Relaxed structures from a DFT study of Ti at the (10-11)[1-210] symmetric tilt grain boundary in hcp Ru

They can include metastable forms and reference structures, such as a clean host or a free molecule. Learned potentials proposed many of the starting structures, and made any amorphous part.

A slab (Ru139Ti), relaxed in r2SCAN with the first 20 atoms held:
140
Lattice="6.7603 -4.8633 0 6.7603 4.8633 0 0 0 39.89" pbc="T T F"
Ru 7.432 -4.081 17.035
Ru 3.376 0.782 17.035
Ru 6.08 0.782 17.035
Ru 8.784 0.782 17.035
Ru 11.488 0.782 17.035
Ru 6.08 -2.662 18.92
Ru 8.784 -2.662 18.92
Ru 2.024 -0.418 18.92
Ru 4.728 -0.418 18.92
Ru 7.432 -0.418 18.92
Ru 10.136 -0.418 18.92
Ru 12.84 -0.418 18.92
Ru 4.728 2.201 18.92
Ru 7.432 2.201 18.92
Ru 10.136 2.201 18.92
Ru 7.432 -4.086 20.806
Ru 3.376 0.777 20.806
Ru 6.08 0.777 20.806
Ru 8.784 0.777 20.806
Ru 11.488 0.777 20.806
Ru 2.022 -0.717 6.505
Ru 4.727 -0.717 6.505
Ru 7.431 -0.717 6.505
Ru 10.135 -0.717 6.505
Ru 6.079 4.146 6.505
Ru 4.725 -3.375 6.785
Ru 7.43 -3.375 6.785
Ru 3.373 1.488 6.785
Ru 6.078 1.489 6.785
Ru 8.782 1.488 6.785
Ru 3.373 -1.84 8.441
Ru 6.077 -1.84 8.441
Ru 8.782 -1.84 8.441
Ru 4.725 3.024 8.441
Ru 7.429 3.024 8.441
Ru 2.02 0.397 8.766
Ru 4.725 0.397 8.766
Ru 7.429 0.397 8.766
Ru 10.133 0.397 8.766
Ru 12.837 0.397 8.766
Ru 4.726 -2.984 10.516
Ru 7.43 -2.984 10.516
Ru 3.374 1.879 10.516
Ru 6.078 1.879 10.516
Ru 8.782 1.879 10.516
Ru 3.375 -0.741 10.855
Ru 6.079 -0.741 10.855
Ru 8.783 -0.741 10.855
Ru 11.487 -0.741 10.855
Ru 7.431 4.123 10.855
Ru 6.079 -4.108 12.553
Ru 2.023 0.755 12.553
Ru 4.727 0.755 12.554
Ru 7.431 0.755 12.553
Ru 10.135 0.755 12.554
Ru 4.727 -1.864 12.904
Ru 7.431 -1.865 12.904
Ru 10.135 -1.865 12.904
Ru 6.079 2.999 12.904
Ru 8.783 2.999 12.904
Ru 0.671 -0.38 14.626
Ru 3.375 -0.38 14.626
Ru 6.079 -0.38 14.626
Ru 8.783 -0.38 14.626
Ru 11.487 -0.38 14.626
Ru 6.079 -2.996 14.942
Ru 8.783 -2.996 14.942
Ru 4.727 1.867 14.942
Ru 7.431 1.867 14.942
Ru 10.136 1.867 14.942
Ru 4.727 -1.507 16.642
Ru 7.431 -1.508 16.642
Ru 10.135 -1.507 16.642
Ru 6.079 3.356 16.642
Ru 8.783 3.356 16.642
Ru 4.727 -1.509 21.198
Ru 7.431 -1.51 21.198
Ru 10.135 -1.509 21.198
Ru 6.08 3.354 21.198
Ru 8.783 3.354 21.198
Ru 6.081 -3.001 22.894
Ru 8.783 -3.001 22.894
Ru 4.729 1.863 22.897
Ru 7.432 1.863 22.897
Ru 10.135 1.863 22.897
Ru 0.671 -0.385 23.218
Ru 3.375 -0.382 23.218
Ru 6.079 -0.384 23.218
Ru 8.784 -0.384 23.219
Ru 11.488 -0.382 23.218
Ru 4.726 -1.869 24.939
Ru 7.432 -1.873 24.943
Ru 10.138 -1.87 24.939
Ru 6.079 2.992 24.938
Ru 8.784 2.992 24.938
Ru 6.078 -4.112 25.282
Ru 7.431 0.746 25.285
Ru 2.025 0.752 25.282
Ru 4.727 0.751 25.28
Ru 10.136 0.751 25.28
Ru 3.376 -0.74 26.993
Ru 6.083 -0.738 26.979
Ru 8.781 -0.738 26.979
Ru 11.486 -0.74 26.993
Ru 7.432 4.113 26.995
Ru 4.73 -2.99 27.332
Ru 7.431 -2.991 27.345
Ru 3.373 1.873 27.332
Ru 6.079 1.872 27.337
Ru 8.783 1.872 27.337
Ru 2.026 0.372 29.031
Ru 4.724 0.382 29.044
Ru 7.431 0.36 29.047
Ru 10.139 0.382 29.044
Ru 12.837 0.372 29.03
Ru 3.376 -1.871 29.382
Ru 6.073 -1.854 29.371
Ru 8.789 -1.853 29.371
Ru 4.726 2.991 29.383
Ru 7.431 3.002 29.382
Ru 4.712 -3.356 31.142
Ru 3.389 1.507 31.142
Ru 6.082 1.505 31.128
Ru 8.779 1.505 31.128
Ti 7.43 -3.356 31.188
Ru 2.03 -0.741 31.456
Ru 4.742 -0.749 31.457
Ru 7.431 -0.704 31.454
Ru 10.121 -0.749 31.456
Ru 6.071 4.122 31.454
Ru 3.373 -2.269 33.122
Ru 6.055 -2.267 33.143
Ru 8.807 -2.266 33.143
Ru 4.729 2.594 33.122
Ru 7.431 2.634 33.104
Ru 0.672 0.395 33.405
Ru 3.38 0.388 33.386
Ru 6.092 0.394 33.393
Ru 8.772 0.394 33.393
Ru 11.485 0.388 33.386
